Relaxed structures: P42/mnm MnO2(110) on I-42d AgGaSe2(101)

2 cells of MnO2(110) on 1 of AgGaSe2(101), with [001] along [010]; the film is strained by +4.5% and +0.7% in the plane and −1.2% along its normal. The learned potential PET-MAD placed the film on the substrate, for up to three pairs of terminations. DFT then relaxed up to 6 Å on each side of the interface, with the rest of the substrate held and the rest of the film rigid, and the same atoms of each slab alone.

The interface (10 Ag, 10 Ga, 28 Mn, 56 O and 20 Se atoms), relaxed in r2SCAN+rVV10:
124
Lattice="5.9815 0 0 2.9908 6.2408 0 0 0 60.48" pbc="T T F"
Se 3.884 0.16 6.673
Ag 2.8 4.954 7.219
Ag 5.674 1.465 8.006
Se 4.622 3.883 8.499
Ga 6.063 5.856 8.835
Se 1.711 1.488 9.608
Ga 2.996 3.444 10.249
Se 7.474 5.259 10.733
Ag 5.981 1.016 11.554
Se 4.302 2.934 12.211
Ag 5.981 4.853 12.867
Se 1.495 0.619 13.685
Ga 2.991 2.449 14.179
Se 7.661 4.367 14.836
Ga 5.981 0.045 15.492
Se 4.486 1.875 15.987
Ag 5.981 3.882 16.804
Se 4.302 5.801 17.46
Ag 2.991 1.478 18.117
Se 7.477 3.485 18.934
Ga 2.991 5.315 19.429
Se 4.67 0.993 20.085
Ga 5.981 2.912 20.742
Se 4.486 4.742 21.236
Ag 2.991 0.508 22.054
Se 1.311 2.426 22.711
Ag 2.991 4.345 23.367
Se 4.486 0.111 24.184
Ga 5.981 1.941 24.679
Se 4.67 3.86 25.335
Ga 5.981 5.778 25.992
Se 1.495 1.368 26.487
Ag 3.057 3.334 27.387
Se 7.31 5.266 27.928
Ag 6.004 0.936 28.655
Se 4.532 2.958 29.524
Ga 5.969 4.881 29.931
Se 1.63 0.458 30.648
Ga 2.953 2.382 31.295
Se 7.718 4.577 31.563
O 3.813 1.871 32.887
O 0.958 1.896 33.022
O 5.416 3.768 34.031
O 5.424 6.133 34.028
Mn 5.463 1.849 34.102
Mn 6.965 4.933 34.119
O 8.463 6.151 34.057
Mn 2.408 1.818 34.177
O 2.485 3.755 34.194
Mn 3.96 4.966 34.287
O 0.908 1.811 35.349
O 3.947 1.812 35.324
O 6.921 4.972 36.037
O 3.95 4.975 36.065
O 2.439 0.631 37.207
O 5.424 0.625 37.225
Mn 0.931 1.834 37.219
Mn 3.934 1.836 37.187
O 2.431 3.046 37.196
O 5.433 3.048 37.208
Mn 2.42 4.955 37.238
Mn 5.454 4.964 37.241
O 3.936 4.958 38.403
O 6.926 4.958 38.403
O 0.945 1.835 39.077
O 3.936 1.835 39.077
Mn 2.44 1.837 40.271
Mn 5.431 1.837 40.271
O 2.44 3.75 40.269
O 5.431 3.75 40.269
Mn 3.935 4.957 40.271
Mn 6.925 4.957 40.271
O 5.43 6.165 40.273
O 8.421 6.165 40.273
O 0.945 1.838 41.464
O 3.936 1.838 41.464
O 3.936 4.955 42.138
O 6.926 4.955 42.138
O 2.44 0.629 43.33
O 5.431 0.629 43.33
Mn 0.944 1.837 43.331
Mn 3.935 1.837 43.331
O 2.439 3.045 43.334
O 5.43 3.045 43.334
Mn 2.44 4.957 43.331
Mn 5.431 4.957 43.331
O 3.936 4.958 44.524
O 6.926 4.958 44.524
O 0.945 1.835 45.198
O 3.936 1.835 45.198
Mn 2.44 1.837 46.391
Mn 5.431 1.837 46.391
O 2.44 3.75 46.39
O 5.431 3.75 46.39
Mn 3.935 4.957 46.391
Mn 6.925 4.957 46.391
O 5.43 6.165 46.394
O 8.421 6.165 46.394
O 0.945 1.838 47.585
O 3.936 1.838 47.585
O 3.936 4.955 48.258
O 6.926 4.955 48.258
O 2.44 0.603 49.45
O 5.431 0.603 49.45
Mn 2.44 4.955 49.399
Mn 5.431 4.955 49.399
Mn 0.944 1.835 49.503
Mn 3.935 1.835 49.503
O 2.44 3.067 49.453
O 5.431 3.067 49.453
O 3.935 4.958 50.628
O 6.926 4.958 50.628
O 0.945 1.831 51.352
O 3.936 1.831 51.352
Mn 3.934 4.955 52.416
Mn 6.924 4.955 52.416
Mn 2.437 1.834 52.724
Mn 5.428 1.834 52.724
O 2.44 3.799 52.693
O 5.43 3.799 52.693
O 5.429 6.109 52.702
O 8.419 6.109 52.702
O 0.941 1.84 53.765
O 3.932 1.84 53.765

The strained slab of P42/mnm MnO2(110) alone (28 Mn and 56 O atoms), relaxed in r2SCAN+rVV10:
84
Lattice="5.9815 0 0 2.9908 6.2408 0 0 0 34.56" pbc="T T F"
O 0.962 1.832 6.938
O 3.953 1.832 6.938
Mn 2.457 1.831 8.018
Mn 5.448 1.831 8.018
O 2.457 3.785 7.972
O 5.448 3.785 7.972
O 5.448 6.118 7.972
O 8.439 6.119 7.972
Mn 3.953 4.952 8.197
Mn 6.943 4.952 8.197
O 0.963 1.831 9.293
O 3.953 1.831 9.293
O 3.954 4.952 9.986
O 6.944 4.952 9.986
Mn 0.963 1.831 11.116
Mn 3.954 1.831 11.116
O 2.458 0.612 11.154
O 5.449 0.612 11.154
O 2.458 3.05 11.155
O 5.449 3.051 11.155
Mn 2.458 4.952 11.197
Mn 5.449 4.952 11.197
O 3.954 4.953 12.352
O 6.945 4.953 12.352
O 0.963 1.83 13.026
O 3.954 1.83 13.026
Mn 2.459 1.832 14.22
Mn 5.449 1.832 14.22
O 2.458 3.744 14.218
O 5.449 3.744 14.218
Mn 3.953 4.952 14.22
Mn 6.944 4.952 14.22
O 5.448 6.16 14.223
O 8.439 6.16 14.223
O 0.963 1.833 15.413
O 3.954 1.833 15.413
O 3.954 4.95 16.087
O 6.945 4.95 16.087
O 2.458 0.624 17.279
O 5.449 0.624 17.279
Mn 0.962 1.832 17.28
Mn 3.953 1.832 17.28
O 2.458 3.04 17.283
O 5.448 3.04 17.283
Mn 2.459 4.952 17.28
Mn 5.449 4.952 17.28
O 3.954 4.953 18.473
O 6.945 4.953 18.473
O 0.963 1.83 19.147
O 3.954 1.83 19.147
Mn 2.459 1.832 20.34
Mn 5.449 1.832 20.34
O 2.458 3.744 20.339
O 5.449 3.744 20.339
Mn 3.953 4.952 20.34
Mn 6.944 4.952 20.34
O 5.448 6.16 20.343
O 8.439 6.16 20.343
O 0.963 1.833 21.534
O 3.954 1.833 21.534
O 3.954 4.95 22.208
O 6.945 4.95 22.208
Mn 2.458 4.95 23.348
Mn 5.449 4.95 23.348
O 2.459 0.598 23.399
O 5.449 0.598 23.399
O 2.458 3.062 23.402
O 5.449 3.062 23.402
Mn 0.963 1.83 23.452
Mn 3.953 1.83 23.452
O 3.954 4.952 24.577
O 6.944 4.952 24.577
O 0.963 1.826 25.301
O 3.954 1.826 25.301
Mn 3.952 4.95 26.365
Mn 6.943 4.95 26.365
O 2.458 3.794 26.642
O 5.449 3.794 26.642
Mn 2.456 1.829 26.673
Mn 5.447 1.829 26.673
O 5.447 6.104 26.651
O 8.438 6.104 26.651
O 0.96 1.835 27.714
O 3.951 1.835 27.714

The interface (10 Ag, 10 Ga, 28 Mn, 56 O and 20 Se atoms), relaxed in r2SCAN+rVV10:
124
Lattice="5.9815 0 0 2.9908 6.2408 0 0 0 60.48" pbc="T T F"
Se 4.583 3.966 6.729
Se 1.618 1.597 7.549
Ga 5.629 5.726 7.818
Ga 2.992 3.384 8.403
Se 7.616 5.357 9.033
Ag 6.142 1.218 9.705
Se 4.273 2.935 10.423
Ag 5.981 4.845 11.044
Se 1.495 0.619 11.899
Ga 2.991 2.449 12.393
Se 7.661 4.367 13.05
Ga 5.981 0.045 13.706
Se 4.486 1.875 14.201
Ag 5.981 3.882 15.018
Se 4.302 5.801 15.675
Ag 2.991 1.478 16.331
Se 7.477 3.485 17.149
Ga 2.991 5.315 17.643
Se 4.67 0.993 18.3
Ga 5.981 2.912 18.956
Se 4.486 4.742 19.451
Ag 2.991 0.508 20.268
Se 1.311 2.426 20.925
Ag 2.991 4.345 21.581
Se 4.486 0.111 22.399
Ga 5.981 1.941 22.893
Se 4.67 3.86 23.55
Ga 5.981 5.778 24.206
Se 1.495 1.368 24.701
Ag 2.991 3.374 25.518
Se 7.293 5.293 26.175
Ag 6.024 0.93 26.858
Se 4.525 2.954 27.641
Ga 5.976 4.823 28.157
Se 1.647 0.488 28.883
Ga 3.005 2.436 29.462
Se 7.664 4.414 29.829
Ag 0.231 0.174 31.092
Ag 5.892 3.506 31.41
Se 4.096 1.766 31.489
O 3.562 5.143 32.912
O 6.528 5.158 32.93
O 2.04 0.858 33.984
O 2.045 3.216 33.962
O 5.092 0.848 34.054
Mn 3.57 2.038 34.085
O 5.087 3.229 34.063
Mn 5.057 5.173 34.077
Mn 8.044 5.151 34.059
Mn 6.561 2.038 34.243
O 3.554 5.157 35.29
O 6.556 5.167 35.292
O 3.556 2.047 35.98
O 6.565 2.048 36.011
Mn 3.561 5.167 37.14
Mn 6.555 5.167 37.143
O 2.071 0.138 37.154
O 5.056 0.141 37.159
Mn 2.09 2.046 37.194
Mn 5.04 2.048 37.19
O 2.071 3.954 37.16
O 5.056 3.954 37.158
O 3.565 2.048 38.352
O 6.556 2.048 38.352
O 3.565 5.166 39.025
O 6.556 5.166 39.025
O 2.069 0.84 40.218
O 5.06 0.84 40.218
Mn 3.564 2.047 40.219
Mn 6.555 2.047 40.219
O 2.068 3.255 40.221
O 5.059 3.255 40.221
Mn 5.06 5.168 40.219
Mn 8.051 5.168 40.219
O 3.565 5.169 41.412
O 6.556 5.169 41.412
O 3.565 2.045 42.086
O 6.556 2.045 42.086
O 2.068 0.135 43.282
O 5.059 0.135 43.282
Mn 2.07 2.047 43.279
Mn 5.06 2.047 43.279
O 2.069 3.96 43.278
O 5.06 3.96 43.278
Mn 3.564 5.168 43.279
Mn 6.555 5.168 43.279
O 3.565 2.048 44.472
O 6.556 2.048 44.472
O 3.565 5.166 45.146
O 6.556 5.166 45.146
O 2.069 0.84 46.338
O 5.06 0.84 46.338
Mn 3.564 2.047 46.339
Mn 6.555 2.047 46.339
O 2.068 3.255 46.342
O 5.059 3.255 46.342
Mn 5.06 5.168 46.339
Mn 8.051 5.168 46.339
O 3.565 5.169 47.533
O 6.556 5.169 47.533
O 3.565 2.045 48.207
O 6.556 2.045 48.207
Mn 2.07 2.045 49.347
Mn 5.06 2.045 49.347
O 2.069 0.157 49.402
O 5.06 0.157 49.402
O 2.07 3.934 49.398
O 5.06 3.934 49.398
Mn 3.564 5.166 49.451
Mn 6.555 5.166 49.451
O 3.564 2.048 50.576
O 6.555 2.048 50.576
O 3.565 5.162 51.3
O 6.556 5.162 51.3
Mn 3.563 2.045 52.364
Mn 6.554 2.045 52.364
O 2.069 0.889 52.641
O 5.06 0.889 52.641
O 2.067 3.199 52.65
O 5.058 3.199 52.65
Mn 5.058 5.165 52.672
Mn 8.048 5.165 52.672
O 3.562 5.171 53.713
O 6.552 5.171 53.713
